Relaxed structures: Fm-3m Na2S(111) on F-43m InP(110)

5 cells of Na2S(111) on 4 of InP(110), with [1-21] along [1-10]; the film is strained by +5.0% and +2.8% in the plane and −2.2% along its normal. The learned potential PET-MAD placed the film on the substrate, for up to three pairs of terminations. DFT then relaxed up to 6 Å on each side of the interface, with the rest of the substrate held and the rest of the film rigid, and the same atoms of each slab alone.

The interface (44 In, 50 Na, 44 P and 25 S atoms), relaxed in r2SCAN+rVV10:
163
Lattice="-8.3241 0 0 -4.162 -11.772 0 0 0 53.76" pbc="T T F"
P -10.407 -7.537 7.136
P -6.245 -7.537 7.136
P -6.245 -1.651 7.136
P -2.083 -1.651 7.136
In -8.327 -6.304 7.797
In -4.165 -6.304 7.797
In -8.327 -0.418 7.797
In -4.165 -0.418 7.797
In -10.403 -8.842 9.357
In -6.241 -8.842 9.357
In -6.24 -2.956 9.357
In -2.079 -2.956 9.357
P -8.322 -10.306 9.456
P -4.16 -10.306 9.456
P -8.322 -4.42 9.456
P -4.16 -4.42 9.456
P -10.404 -7.389 11.49
P -6.242 -7.389 11.49
P -6.242 -1.503 11.49
P -2.08 -1.503 11.49
In -8.322 -5.907 11.55
In -4.16 -5.907 11.55
In -8.322 -0.021 11.55
In -4.16 -0.021 11.55
P -8.324 -10.3 13.596
P -4.162 -10.3 13.596
In -10.405 -8.829 13.596
In -6.243 -8.829 13.596
P -8.324 -4.415 13.596
P -4.162 -4.415 13.596
In -6.243 -2.943 13.596
In -2.081 -2.943 13.596
P -10.405 -7.358 15.678
P -6.243 -7.358 15.678
In -8.324 -5.886 15.678
In -4.162 -5.886 15.678
P -6.243 -1.472 15.678
P -2.081 -1.472 15.678
In -4.162 0 15.678
In 0 0 15.678
P -8.324 -10.3 17.759
P -4.162 -10.3 17.759
In -10.405 -8.829 17.759
In -6.243 -8.829 17.759
P -8.324 -4.415 17.759
P -4.162 -4.415 17.759
In -6.243 -2.943 17.759
In -2.081 -2.943 17.759
P -10.405 -7.358 19.84
P -6.243 -7.358 19.84
In -8.324 -5.886 19.84
In -4.162 -5.886 19.84
P -6.243 -1.472 19.84
P -2.081 -1.472 19.84
In -4.162 0 19.84
In 0 0 19.84
P -8.324 -10.3 21.921
P -4.162 -10.3 21.921
In -10.405 -8.829 21.921
In -6.243 -8.829 21.921
P -8.324 -4.415 21.921
P -4.162 -4.415 21.921
In -6.243 -2.943 21.921
In -2.081 -2.943 21.921
In -4.17 -5.916 23.948
P -10.407 -7.365 23.986
P -6.249 -7.381 24.018
In -8.324 -5.882 24.038
P -6.261 -1.452 23.992
P -2.06 -1.464 23.979
In -4.152 -0.022 23.958
In -4.17 -11.72 24.068
P -8.317 -10.247 26.006
P -4.166 -4.38 25.989
In -10.434 -8.849 26.062
In -6.275 -2.943 26.058
In -2.059 -2.933 26.059
In -6.212 -8.802 26.156
P -8.329 -4.428 26.16
P -4.166 -10.354 26.262
In -4.137 -6.269 27.623
In -4.233 -0.325 27.658
P -10.399 -7.492 28.177
In -8.346 -6.01 28.203
P -2.167 -1.582 28.182
In -8.293 -0.371 28.228
P -6.238 -7.44 28.324
P -6.191 -1.748 28.289
Na -5.697 -9.611 30.203
Na -5.534 -5.249 30.442
Na -1.695 -3.047 30.383
Na -5.53 -0.547 30.728
Na -9.867 -7.756 30.778
S -8.384 -5.26 30.846
S -8.39 -0.291 30.993
S -8.37 -9.996 31.331
S -4.231 -7.535 31.546
S -4.234 -2.954 31.477
Na -6.989 -2.902 31.957
Na -6.929 -7.656 32.138
Na -2.774 -0.5 32.068
Na -11.252 -9.897 32.178
Na -2.966 -5.252 32.26
Na -8.402 -5.238 34.016
Na -8.407 -0.51 33.995
Na -8.398 -9.973 34.053
Na -4.239 -2.864 34.127
Na -4.249 -7.594 34.2
S -7.064 -2.881 34.836
S -7.057 -7.559 34.931
S -2.812 -0.523 34.92
S -11.181 -9.984 34.951
S -2.802 -5.235 34.981
Na -5.627 -9.946 35.812
Na -9.789 -7.591 35.812
Na -5.627 -5.237 35.812
Na -1.465 -2.882 35.812
Na -5.627 -0.528 35.812
Na -11.18 -9.947 37.699
Na -7.018 -7.593 37.699
Na -2.856 -5.238 37.699
Na -7.018 -2.884 37.699
Na -2.856 -0.529 37.699
S -5.63 -9.945 38.583
S -9.792 -7.591 38.583
S -5.63 -5.236 38.583
S -1.468 -2.882 38.583
S -5.63 -0.527 38.583
Na -8.402 -9.946 39.468
Na -4.24 -7.591 39.468
Na -8.402 -5.237 39.468
Na -4.24 -2.882 39.468
Na -8.402 -0.528 39.468
Na -5.631 -9.947 41.355
Na -9.793 -7.593 41.355
Na -5.631 -5.238 41.355
Na -1.469 -2.884 41.355
Na -5.631 -0.529 41.355
S -8.405 -9.945 42.239
S -4.243 -7.591 42.239
S -8.405 -5.236 42.239
S -4.243 -2.882 42.239
S -8.405 -0.527 42.239
Na -11.181 -9.947 43.12
Na -7.019 -7.593 43.12
Na -2.857 -5.239 43.12
Na -7.019 -2.884 43.12
Na -2.857 -0.53 43.12
Na -8.408 -9.945 44.988
Na -4.246 -7.59 44.988
Na -8.408 -5.236 44.988
Na -4.246 -2.882 44.988
Na -8.408 -0.527 44.988
S -11.187 -9.945 45.908
S -7.025 -7.591 45.908
S -2.863 -5.236 45.908
S -7.025 -2.882 45.908
S -2.863 -0.527 45.908
Na -5.641 -9.945 46.667
Na -9.803 -7.59 46.667
Na -5.641 -5.236 46.667
Na -1.479 -2.882 46.667
Na -5.641 -0.527 46.667

The strained slab of Fm-3m Na2S(111) alone (50 Na and 25 S atoms), relaxed in r2SCAN+rVV10:
75
Lattice="-8.3241 0 0 -4.162 -11.772 0 0 0 30.24" pbc="T T F"
Na -5.612 -9.95 7.045
Na -9.776 -7.597 7.047
Na -5.613 -5.242 7.042
Na -1.448 -2.886 7.042
Na -5.614 -0.534 7.041
S -8.386 -9.95 7.802
S -4.224 -7.595 7.805
S -8.386 -5.241 7.805
S -4.224 -2.888 7.804
S -8.384 -0.534 7.804
Na -11.163 -9.946 8.719
Na -7.002 -7.594 8.721
Na -2.84 -5.238 8.72
Na -7.005 -2.89 8.724
Na -2.842 -0.536 8.722
Na -8.403 -9.95 10.592
Na -4.241 -7.596 10.593
Na -8.403 -5.243 10.594
Na -4.242 -2.887 10.593
Na -8.402 -0.533 10.594
S -11.173 -9.951 11.475
S -7.012 -7.594 11.475
S -2.848 -5.241 11.476
S -7.012 -2.887 11.477
S -2.849 -0.531 11.475
Na -5.624 -9.949 12.344
Na -9.786 -7.595 12.344
Na -5.624 -5.241 12.344
Na -1.462 -2.886 12.344
Na -5.624 -0.532 12.344
Na -11.177 -9.951 14.231
Na -7.015 -7.596 14.231
Na -2.853 -5.242 14.231
Na -7.015 -2.887 14.231
Na -2.853 -0.533 14.231
S -5.628 -9.949 15.115
S -9.79 -7.594 15.115
S -5.628 -5.24 15.115
S -1.466 -2.885 15.115
S -5.628 -0.531 15.115
Na -8.399 -9.949 16
Na -4.237 -7.595 16
Na -8.399 -5.241 16
Na -4.237 -2.886 16
Na -8.399 -0.532 16
Na -5.628 -9.951 17.887
Na -9.79 -7.596 17.887
Na -5.628 -5.242 17.887
Na -1.466 -2.887 17.887
Na -5.628 -0.533 17.887
S -8.402 -9.949 18.772
S -4.24 -7.594 18.772
S -8.402 -5.24 18.772
S -4.24 -2.885 18.772
S -8.402 -0.531 18.772
Na -11.178 -9.951 19.652
Na -7.016 -7.597 19.652
Na -2.854 -5.242 19.652
Na -7.016 -2.888 19.652
Na -2.854 -0.533 19.652
Na -8.405 -9.949 21.52
Na -4.243 -7.594 21.52
Na -8.405 -5.24 21.52
Na -4.243 -2.885 21.52
Na -8.405 -0.531 21.52
S -11.184 -9.949 22.441
S -7.022 -7.594 22.441
S -2.86 -5.24 22.441
S -7.022 -2.885 22.441
S -2.86 -0.531 22.441
Na -5.638 -9.948 23.199
Na -9.8 -7.594 23.199
Na -5.638 -5.24 23.199
Na -1.476 -2.885 23.199
Na -5.638 -0.531 23.199
